Relaxed structures: P-62m Pt2Ge(10-11) on Fm-3m CoSi2(111)

3 cells of Pt2Ge(10-11) on 11 of CoSi2(111), with [1-210] along [1-21]; the film is strained by +1.1% and −3.1% in the plane and +2.1% along its normal. The learned potential PET-MAD placed the film on the substrate, for up to three pairs of terminations. DFT then relaxed up to 6 Å on each side of the interface, with the rest of the substrate held and the rest of the film rigid, and the same atoms of each slab alone.

The interface (44 Co, 36 Ge, 72 Pt and 88 Si atoms), relaxed in r2SCAN+rVV10:
240
Lattice="0 6.5009 0 -20.643 -3.2504 0 0 0 38.4" pbc="T T F"
Si -16.895 -1.082 7.463
Si -13.142 -1.083 7.463
Si -9.389 -1.083 7.463
Si -18.772 2.168 7.463
Si -15.018 2.168 7.463
Si -11.265 2.168 7.463
Si -7.512 2.168 7.463
Si -3.759 2.168 7.463
Si -0.005 2.168 7.463
Si -5.635 5.418 7.463
Si -1.882 5.418 7.463
Co -18.77 -0.002 8.08
Co -15.017 -0.002 8.08
Co -11.264 -0.002 8.08
Co -7.511 -0.002 8.08
Co -3.757 -0.002 8.08
Co -16.894 3.248 8.08
Co -13.141 3.248 8.08
Co -9.387 3.248 8.08
Co -5.634 3.248 8.08
Co -1.881 3.248 8.08
Co -0.004 6.499 8.08
Si -18.77 -2.167 8.857
Si -15.017 -2.167 8.857
Si -16.894 1.083 8.857
Si -13.14 1.083 8.857
Si -9.387 1.083 8.857
Si -5.634 1.083 8.857
Si -1.881 1.083 8.857
Si -11.264 4.333 8.857
Si -7.51 4.333 8.857
Si -3.757 4.333 8.857
Si -0.004 4.333 8.857
Si -18.769 0.001 10.38
Si -15.016 0.002 10.38
Si -11.263 0.002 10.38
Si -7.509 0.001 10.38
Si -3.756 0.001 10.38
Si -0.003 0.001 10.38
Si -16.893 3.252 10.38
Si -13.139 3.252 10.38
Si -9.386 3.252 10.38
Si -5.633 3.252 10.38
Si -1.88 3.252 10.38
Co -18.773 -2.167 11.153
Co -15.02 -2.167 11.153
Co -16.896 1.084 11.153
Co -13.143 1.084 11.153
Co -9.39 1.084 11.153
Co -5.637 1.084 11.153
Co -1.883 1.084 11.153
Co -11.266 4.334 11.153
Co -7.513 4.334 11.153
Co -3.76 4.334 11.153
Co -0.007 4.334 11.153
Si -16.893 -1.083 11.92
Si -13.14 -1.083 11.92
Si -9.387 -1.083 11.92
Si -18.77 2.168 11.92
Si -15.017 2.168 11.92
Si -11.263 2.168 11.92
Si -7.51 2.168 11.92
Si -3.757 2.168 11.92
Si -0.004 2.168 11.92
Si -5.633 5.418 11.92
Si -1.88 5.418 11.92
Si -9.379 1.075 13.447
Si -11.274 4.323 13.447
Si -7.516 4.341 13.441
Si -0.008 4.349 13.448
Si -18.796 -2.155 13.454
Si -15.019 -2.172 13.45
Si -16.9 1.096 13.457
Si -13.131 1.063 13.452
Si -5.621 1.107 13.458
Si -1.894 1.098 13.456
Si -3.726 4.351 13.45
Co -16.908 -1.081 14.191
Co -13.138 -1.103 14.225
Co -9.417 -1.104 14.214
Co -18.791 2.189 14.231
Co -14.999 2.159 14.214
Co -11.248 2.16 14.18
Co -7.513 2.198 14.224
Co -0.034 2.194 14.214
Co -5.617 5.405 14.182
Co -1.855 5.438 14.247
Co -3.749 2.209 14.26
Si -7.516 -0.001 14.86
Si -3.752 0.022 14.948
Si -18.773 0.015 14.973
Si -15.025 -0.018 14.962
Si -11.27 -0.009 15
Si -0.004 0.038 15.036
Si -13.127 3.23 14.993
Si -16.88 3.253 14.953
Si -9.386 3.256 15.02
Si -5.64 3.256 15.016
Si -1.899 3.299 15.056
Si -11.227 2.153 16.375
Si -0.064 2.245 16.432
Si -5.624 5.398 16.431
Si -16.928 -1.101 16.455
Si -13.116 -1.127 16.494
Si -9.436 -1.095 16.499
Si -14.975 2.111 16.484
Si -18.764 2.199 16.503
Si -7.536 2.204 16.508
Si -1.882 5.505 16.529
Si -3.753 2.238 16.575
Co -7.484 -0.011 17.049
Co -15.066 -0.086 17.233
Co -3.793 0.053 17.195
Co -16.832 3.206 17.221
Co -18.813 -0.02 17.265
Co -11.266 0.076 17.313
Co -13.016 3.128 17.324
Co -20.64 -3.084 17.383
Co -9.454 3.237 17.398
Co -5.665 3.262 17.362
Co -1.876 3.372 17.464
Si -14.964 -2.256 17.878
Si -20.578 1.248 17.903
Si -7.537 4.417 17.926
Si -18.616 -2.16 18.007
Si -9.22 0.986 18.015
Si -5.658 1.045 18.003
Si -16.846 1.105 18.026
Si -3.842 4.435 17.988
Si -13.306 0.968 18.105
Si -2.013 1.113 18.058
Si -11.282 4.399 18.108
Pt -20.592 -0.966 19.034
Pt -11.156 2.088 19.049
Pt -7.343 0.064 19.563
Pt -12.136 -0.594 19.709
Pt -4.394 -0.408 19.7
Pt -18.02 0.023 19.775
Pt -15.187 0.436 19.825
Pt -17.535 3.159 19.793
Pt -13.656 3.683 19.794
Ge -2.049 4.394 19.911
Pt -8.589 3.948 19.996
Pt -5.682 2.263 20.065
Pt -20.23 1.705 20.165
Pt -1.615 0.39 20.272
Ge -15.827 -1.81 20.616
Ge -8.861 1.644 20.636
Ge -19.642 -2.362 20.841
Ge -6.253 4.617 20.757
Ge -13.233 1.503 20.899
Ge -10.536 -1.562 21.401
Ge -3.536 1.537 21.41
Pt -3.933 3.948 21.493
Pt -10.954 0.909 21.653
Ge -17.501 1.62 21.745
Pt -1.296 2.863 21.767
Pt -15.29 2.649 21.952
Pt -8.351 -0.404 22.093
Pt -19.194 -0.133 22.258
Pt -5.474 0.206 22.255
Pt -12.358 3.496 22.298
Pt -16.283 -0.441 22.599
Pt -9.406 3.041 22.691
Pt -2.546 6.054 22.735
Pt -20.546 -2.62 23.128
Pt -6.718 3.993 23.146
Pt -13.654 0.758 23.24
Ge -0.221 4.719 23.262
Ge -13.934 -1.614 23.46
Ge -7.035 1.621 23.463
Ge -18.213 -1.666 23.88
Pt -11.348 -0.845 23.881
Ge -11.331 1.7 23.947
Pt -18.359 2.37 23.925
Pt -4.436 2.399 23.857
Ge -4.45 4.903 23.891
Ge -1.82 1.564 24.316
Ge -15.539 1.63 24.509
Pt -15.924 3.984 24.546
Ge -8.642 4.876 24.451
Pt -9.023 0.756 24.617
Pt -2.107 3.924 24.626
Pt -20.087 -0.306 25.055
Pt -6.325 -0.306 25.055
Pt -13.206 2.945 25.055
Pt -17.235 0.189 25.428
Pt -3.473 0.189 25.428
Pt -10.354 3.44 25.428
Pt -14.407 -0.307 25.796
Pt -7.526 2.943 25.796
Pt -0.645 6.194 25.796
Pt -18.69 -2.486 26.31
Pt -11.809 0.764 26.31
Pt -4.928 4.015 26.31
Ge -12.091 -1.626 26.388
Ge -18.971 1.625 26.388
Ge -5.21 1.625 26.388
Ge -16.313 -1.653 26.959
Ge -9.432 1.597 26.959
Ge -2.551 4.848 26.959
Pt -9.618 -0.871 27.121
Pt -16.499 2.379 27.121
Pt -2.737 2.379 27.121
Ge -13.832 1.721 27.384
Ge -0.07 1.721 27.384
Ge -6.951 4.971 27.384
Pt -7.082 0.896 27.754
Pt -13.963 4.146 27.754
Pt -0.201 4.146 27.754
Pt -18.19 -0.249 28.036
Pt -4.428 -0.249 28.036
Pt -11.309 3.001 28.036
Pt -15.392 0.111 28.502
Pt -1.63 0.111 28.502
Pt -8.511 3.361 28.502
Pt -19.64 -3.03 29.203
Pt -12.759 0.22 29.203
Pt -5.878 3.47 29.203
Pt -16.884 -2.454 29.376
Pt -10.003 0.796 29.376
Pt -3.122 4.047 29.376
Ge -10.098 -1.551 29.628
Ge -16.979 1.7 29.628
Ge -3.217 1.7 29.628
Pt -7.645 -0.745 29.945
Pt -14.526 2.505 29.945
Pt -0.764 2.505 29.945
Pt -19.193 0.96 30.301
Pt -5.431 0.96 30.301
Pt -12.312 4.211 30.301
Ge -14.613 -1.47 30.372
Ge -7.732 1.781 30.372
Ge -0.851 5.031 30.372
Ge -18.923 -1.399 30.776
Ge -12.042 1.852 30.776
Ge -5.161 5.102 30.776
Pt -16.697 -0.309 30.97
Pt -2.935 -0.309 30.97
Pt -9.816 2.941 30.97

The strained slab of P-62m Pt2Ge(10-11) alone (36 Ge and 72 Pt atoms), relaxed in r2SCAN+rVV10:
108
Lattice="0 6.5009 0 -20.643 -3.2504 0 0 0 25.6" pbc="T T F"
Ge -19.788 -1.965 7.21
Pt -7.202 0.13 7.159
Ge -12.907 1.285 7.209
Pt -14.083 3.381 7.158
Pt -0.322 3.382 7.158
Ge -6.026 4.535 7.208
Pt -18.11 -0.142 7.363
Pt -4.348 -0.142 7.362
Pt -11.229 3.108 7.363
Ge -15.898 -1.573 7.708
Ge -9.017 1.678 7.709
Ge -2.137 4.928 7.708
Pt -12.818 -0.995 7.858
Pt -19.699 2.256 7.859
Pt -5.937 2.255 7.859
Pt -15.204 0.723 8.026
Pt -1.442 0.723 8.026
Pt -8.322 3.973 8.026
Pt -17.92 -2.427 8.924
Ge -10.494 -1.565 8.896
Pt -11.04 0.823 8.925
Ge -17.375 1.685 8.896
Ge -3.613 1.685 8.895
Pt -4.159 4.074 8.925
Pt -8.363 -0.162 9.56
Pt -15.244 3.089 9.56
Pt -1.483 3.089 9.56
Pt -19.323 0.245 9.846
Pt -5.56 0.244 9.846
Pt -12.441 3.495 9.846
Pt -16.314 -0.49 10.207
Pt -9.434 2.76 10.207
Pt -2.552 6.011 10.207
Pt -20.554 -2.42 10.389
Pt -13.673 0.83 10.39
Pt -6.792 4.079 10.391
Ge -13.994 -1.518 10.951
Ge -7.113 1.731 10.951
Ge -0.232 4.983 10.952
Ge -18.3 -1.561 11.334
Pt -11.374 -0.791 11.3
Ge -11.419 1.69 11.334
Pt -18.255 2.459 11.3
Pt -4.492 2.459 11.3
Ge -4.538 4.94 11.335
Ge -15.575 1.585 11.732
Ge -1.813 1.585 11.732
Ge -8.694 4.835 11.733
Pt -9.054 0.683 12.144
Pt -15.934 3.933 12.145
Pt -2.172 3.933 12.145
Pt -20.111 -0.254 12.5
Pt -6.349 -0.254 12.5
Pt -13.23 2.996 12.5
Pt -17.259 0.241 12.873
Pt -3.497 0.241 12.873
Pt -10.378 3.491 12.873
Pt -14.431 -0.255 13.24
Pt -7.55 2.995 13.24
Pt -0.669 6.245 13.24
Pt -18.714 -2.434 13.755
Ge -12.114 -1.574 13.832
Pt -11.833 0.816 13.755
Ge -18.995 1.677 13.832
Ge -5.234 1.677 13.832
Pt -4.952 4.067 13.755
Ge -16.337 -1.601 14.404
Ge -9.456 1.649 14.404
Ge -2.575 4.899 14.404
Pt -9.642 -0.819 14.565
Pt -16.523 2.431 14.565
Pt -2.761 2.431 14.565
Ge -13.856 1.773 14.829
Ge -0.094 1.772 14.829
Ge -6.975 5.023 14.829
Pt -7.106 0.947 15.198
Pt -13.987 4.198 15.198
Pt -0.225 4.198 15.198
Pt -18.214 -0.197 15.48
Pt -4.452 -0.197 15.48
Pt -11.333 3.053 15.48
Pt -15.415 0.162 15.946
Pt -1.653 0.162 15.946
Pt -8.534 3.413 15.946
Pt -19.664 -2.979 16.648
Pt -12.783 0.272 16.648
Pt -5.902 3.522 16.648
Pt -16.908 -2.402 16.821
Pt -10.027 0.848 16.821
Pt -3.146 4.099 16.821
Ge -10.122 -1.499 17.073
Ge -17.003 1.752 17.073
Ge -3.241 1.752 17.073
Pt -7.669 -0.693 17.39
Pt -14.55 2.557 17.39
Pt -0.788 2.557 17.39
Pt -19.217 1.012 17.745
Pt -5.455 1.012 17.745
Pt -12.336 4.262 17.745
Ge -14.637 -1.418 17.817
Ge -7.756 1.833 17.817
Ge -0.875 5.083 17.817
Ge -18.947 -1.347 18.22
Ge -12.066 1.904 18.22
Ge -5.185 5.154 18.22
Pt -16.721 -0.257 18.414
Pt -2.959 -0.257 18.414
Pt -9.84 2.993 18.414

The interface (44 Co, 36 Ge, 72 Pt and 88 Si atoms), relaxed in r2SCAN+rVV10:
240
Lattice="0 6.5009 0 -20.643 -3.2504 0 0 0 38.4" pbc="T T F"
Si -16.895 -1.082 7.544
Si -13.142 -1.083 7.544
Si -9.389 -1.083 7.544
Si -18.772 2.168 7.544
Si -15.018 2.168 7.544
Si -11.265 2.168 7.544
Si -7.512 2.168 7.544
Si -3.759 2.168 7.544
Si -0.005 2.168 7.544
Si -5.635 5.418 7.544
Si -1.882 5.418 7.544
Co -18.77 -0.002 8.162
Co -15.017 -0.002 8.162
Co -11.264 -0.002 8.162
Co -7.511 -0.002 8.162
Co -3.757 -0.002 8.162
Co -16.894 3.248 8.162
Co -13.141 3.248 8.162
Co -9.387 3.248 8.162
Co -5.634 3.248 8.162
Co -1.881 3.248 8.162
Co -0.004 6.499 8.162
Si -18.77 -2.167 8.938
Si -15.017 -2.167 8.938
Si -16.894 1.083 8.938
Si -13.14 1.083 8.938
Si -9.387 1.083 8.938
Si -5.634 1.083 8.938
Si -1.881 1.083 8.938
Si -11.264 4.333 8.938
Si -7.51 4.333 8.938
Si -3.757 4.333 8.938
Si -0.004 4.333 8.938
Si -18.769 0.001 10.462
Si -15.016 0.002 10.462
Si -11.263 0.002 10.462
Si -7.509 0.001 10.462
Si -3.756 0.001 10.462
Si -0.003 0.001 10.462
Si -16.893 3.252 10.462
Si -13.139 3.252 10.462
Si -9.386 3.252 10.462
Si -5.633 3.252 10.462
Si -1.88 3.252 10.462
Co -18.773 -2.167 11.235
Co -15.02 -2.167 11.235
Co -16.896 1.084 11.235
Co -13.143 1.084 11.235
Co -9.39 1.084 11.235
Co -5.637 1.084 11.235
Co -1.883 1.084 11.235
Co -11.266 4.334 11.235
Co -7.513 4.334 11.235
Co -3.76 4.334 11.235
Co -0.007 4.334 11.235
Si -16.893 -1.083 12.002
Si -13.14 -1.083 12.002
Si -9.387 -1.083 12.002
Si -18.77 2.168 12.002
Si -15.017 2.168 12.002
Si -11.263 2.168 12.002
Si -7.51 2.168 12.002
Si -3.757 2.168 12.002
Si -0.004 2.168 12.002
Si -5.633 5.418 12.002
Si -1.88 5.418 12.002
Si -18.784 -2.172 13.525
Si -15.018 -2.171 13.525
Si -16.873 1.086 13.521
Si -13.136 1.074 13.527
Si -9.431 1.083 13.544
Si -5.633 1.088 13.536
Si -1.883 1.051 13.534
Si -11.258 4.32 13.537
Si -7.526 4.334 13.54
Si -3.776 4.328 13.539
Si -0.027 4.325 13.525
Co -18.772 2.138 14.247
Co -16.901 -1.082 14.266
Co -13.132 -1.099 14.272
Co -9.402 -1.08 14.318
Co -7.545 2.143 14.294
Co -14.989 2.172 14.301
Co -3.732 2.156 14.302
Co -0.025 2.174 14.3
Co -5.647 5.44 14.318
Co -1.907 5.38 14.325
Co -11.303 2.173 14.359
Si -18.775 -0.019 15.027
Si -15.024 0 15.015
Si -16.899 3.241 14.984
Si -5.644 3.244 14.975
Si -0.005 6.484 14.974
Si -11.277 0.002 15.101
Si -7.533 -0.014 15.097
Si -3.758 -0.006 15.101
Si -9.408 3.248 15.078
Si -1.878 3.23 15.131
Si -13.162 3.263 15.134
Si -16.896 -1.11 16.525
Si -13.156 -1.088 16.485
Si -18.748 2.094 16.494
Si -20.634 -1.104 16.575
Si -9.43 -1.096 16.598
Si -7.565 2.131 16.564
Si -3.712 2.147 16.575
Si -15.019 2.176 16.575
Si -5.63 5.418 16.608
Si -1.879 5.357 16.608
Si -11.341 2.203 16.657
Co -20.604 3.211 17.19
Co -16.933 3.196 17.223
Co -5.625 3.225 17.19
Co -18.763 -0.079 17.329
Co -15 -0.025 17.279
Co -11.373 -0.016 17.429
Co -7.539 -0.034 17.437
Co -9.426 3.239 17.406
Co -3.712 -0.003 17.465
Co -1.848 3.214 17.557
Co -13.25 3.378 17.574
Si -16.877 1.047 17.916
Si -5.625 1.087 17.924
Si -1.74 1.004 17.98
Si -20.562 1.091 17.953
Si -9.466 1.075 17.999
Si -13.224 1.189 18.013
Si -7.43 4.218 18.019
Si -3.819 4.306 17.991
Si -18.762 -2.249 18.056
Si -15.262 -2.144 18.084
Si -11.281 4.356 18.123
Pt -13.357 -0.926 19.159
Pt -6.124 2.571 19.682
Pt -20.067 2.693 19.674
Ge -9.422 3.786 19.738
Ge -3.521 0.703 19.796
Pt -17.086 3.534 19.784
Pt -10.233 -0.124 19.914
Pt -3.342 3.266 20.026
Pt -1.059 1.719 20.114
Pt -13.946 1.942 20.101
Pt -7.466 5.152 20.182
Ge -17.292 1.015 20.285
Pt -11.803 3.781 20.437
Ge -1.149 4.309 20.449
Ge -7.904 1.044 20.476
Ge -14.83 -2.27 20.662
Ge -19.018 -2.067 21.239
Pt -19.492 0.306 21.159
Pt -5.49 0.328 21.25
Ge -11.92 1.205 21.232
Ge -5.169 4.409 21.288
Pt -9.735 2.297 21.643
Pt -2.898 5.67 21.638
Pt -16.719 -0.881 21.711
Pt -13.855 -0.301 21.929
Pt -7.072 2.993 22.23
Pt -0.212 6.235 22.255
Pt -17.924 2.424 22.354
Pt -11.051 -0.928 22.468
Pt -4.135 2.402 22.53
Pt -8.343 0.183 22.875
Pt -15.32 3.395 22.942
Pt -1.464 3.508 22.89
Ge -15.471 1.008 23.187
Ge -1.895 1.161 23.19
Ge -8.787 4.348 23.239
Pt -12.961 1.907 23.483
Ge -12.965 4.384 23.52
Pt -19.744 -1.344 23.586
Ge -19.812 1.148 23.611
Ge -6.082 1.143 23.634
Pt -6.007 5.143 23.609
Ge -10.291 1.034 24.143
Ge -17.189 -2.135 24.226
Ge -3.399 4.323 24.186
Pt -17.486 0.259 24.336
Pt -3.76 0.188 24.392
Pt -10.702 3.391 24.366
Pt -14.807 -0.87 24.792
Pt -7.994 2.417 24.862
Pt -1.099 5.689 24.88
Pt -11.985 -0.343 25.183
Pt -18.866 2.908 25.183
Pt -5.104 2.908 25.183
Pt -9.157 -0.839 25.551
Pt -16.038 2.411 25.551
Pt -2.276 2.411 25.551
Pt -20.225 0.174 25.934
Pt -6.463 0.174 25.934
Pt -13.344 3.424 25.934
Ge -20.639 -2.222 26.257
Ge -13.758 1.029 26.257
Ge -6.877 4.279 26.257
Pt -17.975 -1.373 26.811
Ge -17.875 1.128 26.765
Ge -4.113 1.128 26.765
Pt -11.094 1.877 26.811
Ge -10.994 4.378 26.765
Pt -4.213 5.128 26.811
Ge -15.33 -2.071 27.075
Ge -8.449 1.179 27.075
Ge -1.568 4.43 27.075
Pt -15.642 0.267 27.688
Pt -1.88 0.267 27.688
Pt -8.761 3.517 27.688
Pt -12.999 -1.033 27.873
Pt -19.88 2.217 27.873
Pt -6.118 2.217 27.873
Pt -9.972 -0.332 28.236
Pt -16.852 2.919 28.236
Pt -3.091 2.919 28.236
Pt -7.151 -0.726 28.453
Pt -14.031 2.524 28.453
Pt -0.27 2.524 28.453
Ge -18.815 -2.153 29.164
Pt -18.324 0.267 29.175
Pt -4.562 0.267 29.175
Ge -11.934 1.097 29.164
Pt -11.443 3.518 29.175
Ge -5.053 4.348 29.164
Pt -14.124 0.198 30.066
Pt -0.362 0.198 30.066
Pt -7.243 3.448 30.066
Pt -16.531 -1.543 30.198
Pt -9.65 1.707 30.198
Pt -2.769 4.957 30.198
Ge -13.441 -2.097 30.426
Ge -20.322 1.154 30.426
Ge -6.56 1.154 30.426
Pt -11.251 -0.726 30.714
Pt -18.132 2.524 30.714
Pt -4.37 2.524 30.714
Pt -8.35 -0.458 30.807
Pt -15.231 2.792 30.807
Pt -1.469 2.792 30.807
Ge -16.449 0.717 30.888
Ge -2.687 0.717 30.888
Ge -9.568 3.968 30.888

The strained slab of P-62m Pt2Ge(10-11) alone (36 Ge and 72 Pt atoms), relaxed in r2SCAN+rVV10:
108
Lattice="0 6.5009 0 -20.643 -3.2504 0 0 0 25.6" pbc="T T F"
Pt -13.086 -1.329 7.232
Pt -19.936 1.916 7.213
Pt -6.288 2.112 7.199
Ge -3.974 1.163 7.458
Ge -19.936 -2.22 7.607
Ge -17.632 0.985 7.585
Pt -3.804 3.58 7.647
Ge -10.782 4.251 7.586
Pt -10.741 0.224 7.688
Ge -13.067 1.025 7.659
Pt -17.611 3.462 7.686
Ge -15.237 -2.259 7.898
Ge -8.371 1.014 7.916
Ge -1.489 4.36 7.933
Ge -6.095 4.359 8.003
Pt -1.555 1.856 8.178
Pt -15.342 1.806 8.268
Pt -8.505 5.047 8.329
Pt -19.564 -0.197 8.832
Pt -6.058 0.077 8.893
Pt -12.71 3.065 8.858
Pt -3.22 5.963 9.021
Pt -16.85 -0.806 9.168
Pt -9.986 2.475 9.172
Pt -14.033 -0.355 9.635
Pt -0.308 6.144 9.568
Pt -7.243 2.867 9.751
Pt -11.185 -1.23 10.026
Pt -18.069 2.015 10.017
Pt -4.23 2.051 9.961
Pt -1.676 3.536 10.407
Pt -15.49 3.499 10.546
Pt -5.223 4.566 10.495
Pt -8.587 0.276 10.607
Ge -1.958 1.07 10.725
Ge -15.703 1.026 10.826
Ge -8.793 4.342 10.897
Ge -17.75 -2.253 11.087
Ge -20.003 1.015 11.139
Ge -10.886 1.008 11.062
Pt -20.113 -1.526 11.213
Ge -6.223 0.962 11.201
Pt -13.244 1.748 11.243
Ge -13.141 4.286 11.16
Pt -17.612 0.007 11.994
Pt -3.933 0.154 11.973
Pt -10.722 3.256 11.992
Ge -3.333 4.305 12.008
Pt -14.943 -0.924 12.441
Pt -1.152 5.636 12.36
Pt -8.025 2.386 12.458
Pt -12.014 -0.437 12.747
Pt -18.895 2.814 12.747
Pt -5.133 2.814 12.747
Pt -9.186 -0.933 13.115
Pt -16.067 2.317 13.115
Pt -2.305 2.317 13.115
Pt -20.255 0.08 13.498
Pt -6.493 0.08 13.498
Pt -13.374 3.331 13.498
Ge -13.788 0.935 13.821
Ge -0.026 0.935 13.821
Ge -6.907 4.185 13.821
Ge -17.904 1.034 14.329
Ge -4.142 1.034 14.329
Ge -11.023 4.284 14.329
Pt -18.005 -1.467 14.375
Pt -11.124 1.783 14.375
Pt -4.243 5.034 14.375
Ge -15.36 -2.165 14.639
Ge -8.479 1.085 14.639
Ge -1.598 4.336 14.639
Pt -15.671 0.173 15.252
Pt -1.909 0.173 15.252
Pt -8.79 3.423 15.252
Pt -13.029 -1.127 15.437
Pt -19.91 2.124 15.437
Pt -6.148 2.124 15.437
Pt -10.001 -0.426 15.8
Pt -16.882 2.825 15.8
Pt -3.12 2.825 15.8
Pt -7.18 -0.82 16.017
Pt -14.061 2.43 16.017
Pt -0.299 2.43 16.017
Ge -18.844 -2.247 16.728
Pt -18.354 0.173 16.74
Pt -4.592 0.173 16.74
Ge -11.963 1.003 16.728
Pt -11.473 3.424 16.74
Ge -5.082 4.254 16.728
Pt -14.154 0.104 17.63
Pt -0.392 0.104 17.63
Pt -7.272 3.354 17.63
Pt -16.561 -1.637 17.762
Pt -9.68 1.613 17.762
Pt -2.799 4.864 17.762
Ge -20.352 1.06 17.99
Ge -6.59 1.06 17.99
Ge -13.471 4.31 17.99
Pt -11.281 -0.82 18.278
Pt -18.162 2.43 18.278
Pt -4.4 2.43 18.278
Pt -8.38 -0.552 18.371
Pt -15.261 2.698 18.371
Pt -1.499 2.698 18.371
Ge -16.479 0.623 18.452
Ge -2.717 0.624 18.452
Ge -9.598 3.874 18.452
